Relaxed structures: P-6m2 MoC(10-11) on R-3m Bi2Te3(0001)

6 cells of MoC(10-11) on 4 of Bi2Te3(0001), with [10-1-2] along [10-10]; the film is strained by +0.7% and +0.6% in the plane and −0.4% along its normal. The learned potential PET-MAD placed the film on the substrate, for up to three pairs of terminations. DFT then relaxed up to 6 Å on each side of the interface, with the rest of the substrate held and the rest of the film rigid, and the same atoms of each slab alone.

The interface (24 Bi, 42 C, 42 Mo and 36 Te atoms), relaxed in r2SCAN+rVV10:
144
Lattice="0 7.6092 0 -8.7864 0 0 0 0 56" pbc="T T F"
Te -8.779 0.005 6.824
Te -4.386 0.005 6.824
Te -6.583 3.81 6.824
Te -2.189 3.81 6.824
Bi -6.583 1.273 8.531
Bi -2.19 1.273 8.531
Bi -8.78 5.078 8.531
Bi -4.386 5.078 8.531
Te -8.783 2.54 10.595
Te -4.39 2.54 10.595
Te -6.586 6.345 10.595
Te -2.193 6.345 10.595
Bi -4.393 0 12.631
Bi 0 0 12.631
Bi -6.59 3.805 12.631
Bi -2.197 3.805 12.631
Te -6.59 1.268 14.35
Te -2.197 1.268 14.35
Te -4.393 5.073 14.35
Te 0 5.073 14.35
Te -4.393 2.536 17.363
Te 0 2.536 17.363
Te -6.59 6.341 17.363
Te -2.197 6.341 17.363
Bi -4.393 0 19.082
Bi 0 0 19.082
Bi -6.59 3.805 19.082
Bi -2.197 3.805 19.082
Te -6.59 1.268 21.12
Te -2.197 1.268 21.12
Te -4.393 5.073 21.12
Te 0 5.073 21.12
Bi -4.393 2.536 23.158
Bi 0 2.536 23.158
Bi -6.59 6.341 23.158
Bi -2.197 6.341 23.158
Te -4.393 0 24.878
Te 0 0 24.878
Te -6.59 3.805 24.878
Te -2.197 3.805 24.878
Te -6.59 1.268 27.89
Te -2.197 1.268 27.89
Te -4.393 5.073 27.89
Te 0 5.073 27.89
Bi -4.393 2.536 29.609
Bi 0 2.536 29.609
Bi -6.59 6.341 29.609
Bi -2.197 6.341 29.609
Te -4.33 0.001 31.647
Te -6.579 3.733 31.558
Te -0.046 0.062 31.686
Te -2.161 3.787 31.791
Bi -6.537 1.063 33.496
Bi -4.387 5.072 33.541
Bi -0.006 5.179 33.491
Te -2.182 5.572 35.444
Te -4.727 2.624 35.528
Te -6.483 6.392 35.52
Te -8.056 2.822 35.557
Bi -1.938 1.359 36.019
Mo -6.369 3.003 37.904
Mo -3.414 3.02 38.01
Mo -0.551 3.036 38.022
Mo -1.964 6.723 37.988
Mo -7.866 6.764 37.979
Mo -4.899 6.767 37.962
C -3.411 0.733 38.237
C -0.549 0.757 38.246
C -6.38 0.793 38.253
C -1.976 4.546 38.35
C -7.845 4.629 38.271
C -4.893 4.628 38.258
Mo -4.913 1.296 39.748
Mo -7.827 1.295 39.754
Mo -1.978 1.284 39.778
Mo -6.369 5.096 39.773
Mo -3.457 5.093 39.814
Mo -0.503 5.092 39.824
C -6.369 2.918 40.064
C -3.451 2.917 40.097
C -0.501 2.92 40.111
C -7.825 6.738 40.088
C -4.917 6.736 40.073
C -1.976 6.73 40.113
Mo -7.827 3.412 41.664
Mo -4.912 3.411 41.662
Mo -1.978 3.414 41.676
Mo -6.369 7.226 41.658
Mo -3.443 7.224 41.662
Mo -0.51 7.224 41.667
C -4.91 1.229 41.949
C -7.827 1.228 41.954
C -1.977 1.228 41.962
C -6.368 5.032 41.959
C -3.449 5.03 41.974
C -0.505 5.029 41.977
Mo -6.37 1.732 43.529
Mo -3.441 1.732 43.529
Mo -0.513 1.732 43.529
Mo -7.834 5.537 43.529
Mo -4.906 5.537 43.529
Mo -1.977 5.537 43.529
C -7.834 3.353 43.841
C -4.906 3.353 43.841
C -1.977 3.353 43.841
C -6.37 7.158 43.841
C -3.441 7.158 43.841
C -0.513 7.158 43.841
Mo -7.835 0.025 45.39
Mo -4.907 0.025 45.39
Mo -1.978 0.025 45.39
Mo -6.371 3.83 45.39
Mo -3.442 3.83 45.39
Mo -0.513 3.83 45.39
C -6.373 1.625 45.7
C -3.444 1.625 45.7
C -0.515 1.625 45.7
C -7.837 5.43 45.7
C -4.908 5.43 45.7
C -1.979 5.43 45.7
Mo -7.836 2.128 47.274
Mo -4.907 2.128 47.274
Mo -1.978 2.128 47.274
Mo -6.372 5.933 47.274
Mo -3.443 5.933 47.274
Mo -0.514 5.933 47.274
C -6.371 3.753 47.551
C -3.443 3.753 47.551
C -0.514 3.753 47.551
C -7.836 7.557 47.551
C -4.907 7.557 47.551
C -1.978 7.557 47.551
Mo -6.369 0.489 49.111
Mo -3.44 0.489 49.111
Mo -0.511 0.489 49.111
Mo -7.833 4.294 49.111
Mo -4.904 4.294 49.111
Mo -1.976 4.294 49.111
C -7.836 2.015 49.354
C -4.907 2.015 49.354
C -1.978 2.015 49.354
C -6.372 5.819 49.354
C -3.443 5.819 49.354
C -0.514 5.819 49.354

The strained slab of P-6m2 MoC(10-11) alone (42 C and 42 Mo atoms), relaxed in r2SCAN+rVV10:
84
Lattice="0 7.6092 0 -8.7864 0 0 0 0 25.6" pbc="T T F"
Mo -6.056 3.216 7.091
Mo -3.127 3.216 7.091
Mo -0.198 3.216 7.091
Mo -7.52 7.02 7.091
Mo -4.591 7.02 7.091
Mo -1.663 7.02 7.091
C -6.056 0.978 7.337
C -3.127 0.978 7.337
C -0.198 0.978 7.337
C -7.52 4.782 7.337
C -4.592 4.782 7.337
C -1.663 4.782 7.337
Mo -7.52 1.509 8.889
Mo -4.592 1.509 8.889
Mo -1.663 1.509 8.889
Mo -6.056 5.313 8.889
Mo -3.127 5.313 8.889
Mo -0.199 5.313 8.889
C -6.056 3.135 9.162
C -3.127 3.135 9.162
C -0.198 3.135 9.162
C -7.52 6.939 9.162
C -4.592 6.939 9.162
C -1.663 6.939 9.162
Mo -7.52 3.637 10.755
Mo -4.592 3.637 10.755
Mo -1.663 3.637 10.755
Mo -6.056 7.442 10.755
Mo -3.127 7.442 10.755
Mo -0.198 7.442 10.755
C -7.52 1.446 11.055
C -4.591 1.446 11.055
C -1.663 1.446 11.055
C -6.056 5.251 11.055
C -3.127 5.251 11.055
C -0.198 5.251 11.055
Mo -6.056 1.957 12.623
Mo -3.127 1.957 12.623
Mo -0.199 1.957 12.623
Mo -7.52 5.761 12.623
Mo -4.592 5.761 12.623
Mo -1.663 5.761 12.623
C -7.52 3.578 12.934
C -4.592 3.578 12.934
C -1.663 3.578 12.934
C -6.056 7.382 12.934
C -3.127 7.382 12.934
C -0.199 7.382 12.934
Mo -7.521 0.25 14.483
Mo -4.592 0.25 14.483
Mo -1.664 0.25 14.483
Mo -6.057 4.054 14.483
Mo -3.128 4.054 14.483
Mo -0.199 4.054 14.483
C -6.059 1.85 14.793
C -3.13 1.85 14.793
C -0.201 1.85 14.793
C -7.523 5.654 14.793
C -4.594 5.654 14.793
C -1.665 5.654 14.793
Mo -7.522 2.352 16.368
Mo -4.593 2.352 16.368
Mo -1.664 2.352 16.368
Mo -6.058 6.157 16.368
Mo -3.129 6.157 16.368
Mo -0.2 6.157 16.368
C -7.522 0.172 16.644
C -4.593 0.172 16.644
C -1.664 0.172 16.644
C -6.057 3.977 16.644
C -3.128 3.977 16.644
C -0.2 3.977 16.644
Mo -6.054 0.714 18.204
Mo -3.126 0.714 18.204
Mo -0.197 0.714 18.204
Mo -7.519 4.518 18.204
Mo -4.59 4.518 18.204
Mo -1.661 4.518 18.204
C -7.522 2.239 18.447
C -4.593 2.239 18.447
C -1.664 2.239 18.447
C -6.058 6.043 18.447
C -3.129 6.043 18.447
C -0.2 6.043 18.447
